Relaxed crystal structures

Zr2V2C3 (Pm), relaxed in r2SCAN:
{"group": "Pm", "cell": {"a": 5.475, "b": 3.139, "c": 5.335, "beta": 110.1}, "sites": [["Zr", "1a", 0, 0, 0], ["Zr", "1b", 0.5029, 0.5, 0.0138], ["V", "1a", 0.4709, 0, 0.4885], ["V", "1b", 0.0235, 0.5, 0.4927], ["C", "1a", 0.7614, 0, 0.3061], ["C", "1b", 0.2584, 0.5, 0.2754], ["C", "1a", 0.2448, 0, 0.7319]]}

Zr2TaC2 (Pmmm), relaxed in r2SCAN:
{"group": "Pmmm", "cell": {"a": 3.286, "b": 9.884, "c": 4.48}, "sites": [["Ta", "1a", 0, 0, 0], ["Ta", "1h", 0.5, 0.5, 0.5], ["Zr", "2m", 0, 0.3344, 0], ["Zr", "2p", 0.5, 0.158, 0.5], ["C", "2o", 0.5, 0.1598, 0], ["C", "1f", 0.5, 0.5, 0], ["C", "1c", 0, 0, 0.5]]}

ScZr2NbC4 (R-3m), relaxed in r2SCAN:
{"group": "R-3m", "cell": {"a": 3.281, "c": 32.177}, "sites": [["Sc", "3a", 0, 0, 0], ["Zr", "6c", 0, 0, 0.2505], ["Nb", "3b", 0, 0, 0.5], ["C", "6c", 0, 0, 0.1281], ["C", "6c", 0, 0, 0.3769]]}
